Relaxed structures: Fm-3m MgO(100) on P63mc BeO(10-10)

4 cells of MgO(100) on 3 of BeO(10-10), with [001] along [0001]; the film is strained by +4.3% and −3.6% in the plane and +0.2% along its normal. The learned potential PET-MAD placed the film on the substrate, for up to three pairs of terminations. DFT then relaxed up to 6 Å on each side of the interface, with the rest of the substrate held and the rest of the film rigid, and the same atoms of each slab alone.

The strained slab of Fm-3m MgO(100) alone (36 Mg and 36 O atoms), relaxed in r2SCAN+rVV10:
72
Lattice="0 4.3662 0 -8.0661 0 0 0 0 30.24" pbc="T T F"
O -6.718 0.186 6.699
Mg -4.701 0.186 6.74
O -2.684 0.186 6.699
Mg -0.668 0.186 6.74
Mg -6.718 2.369 6.74
O -4.701 2.369 6.699
Mg -2.684 2.369 6.74
O -0.668 2.369 6.699
Mg -6.718 0.186 8.819
O -4.701 0.186 8.826
Mg -2.684 0.186 8.819
O -0.668 0.186 8.826
O -6.718 2.369 8.826
Mg -4.701 2.369 8.819
O -2.684 2.369 8.826
Mg -0.668 2.369 8.819
O -6.717 0.186 10.923
Mg -4.701 0.186 10.924
O -2.684 0.186 10.923
Mg -0.668 0.186 10.924
Mg -6.717 2.369 10.924
O -4.701 2.369 10.923
Mg -2.684 2.369 10.924
O -0.668 2.369 10.923
Mg -6.717 0.186 13.023
O -4.701 0.186 13.023
Mg -2.684 0.186 13.023
O -0.668 0.186 13.023
O -6.717 2.369 13.023
Mg -4.701 2.369 13.023
O -2.684 2.369 13.023
Mg -0.668 2.369 13.023
O -6.717 0.186 15.12
Mg -4.701 0.186 15.12
O -2.684 0.186 15.12
Mg -0.668 0.186 15.12
Mg -6.717 2.369 15.12
O -4.701 2.369 15.12
Mg -2.684 2.369 15.12
O -0.668 2.369 15.12
Mg -6.717 0.186 17.217
O -4.701 0.186 17.217
Mg -2.684 0.186 17.217
O -0.668 0.186 17.217
O -6.717 2.369 17.217
Mg -4.701 2.369 17.217
O -2.684 2.369 17.217
Mg -0.668 2.369 17.217
O -6.718 0.184 19.299
Mg -4.702 0.185 19.317
O -2.686 0.184 19.299
Mg -0.669 0.185 19.317
Mg -6.718 2.368 19.317
O -4.702 2.367 19.299
Mg -2.685 2.368 19.317
O -0.669 2.367 19.299
Mg -6.719 0.187 21.411
O -4.703 0.182 21.392
Mg -2.686 0.187 21.411
O -0.67 0.182 21.392
O -6.72 2.365 21.392
Mg -4.703 2.37 21.411
O -2.687 2.365 21.392
Mg -0.67 2.37 21.411
O -6.718 0.182 23.515
Mg -4.702 0.183 23.497
O -2.685 0.182 23.515
Mg -0.669 0.183 23.497
Mg -6.719 2.366 23.497
O -4.702 2.365 23.515
Mg -2.686 2.366 23.497
O -0.669 2.365 23.515
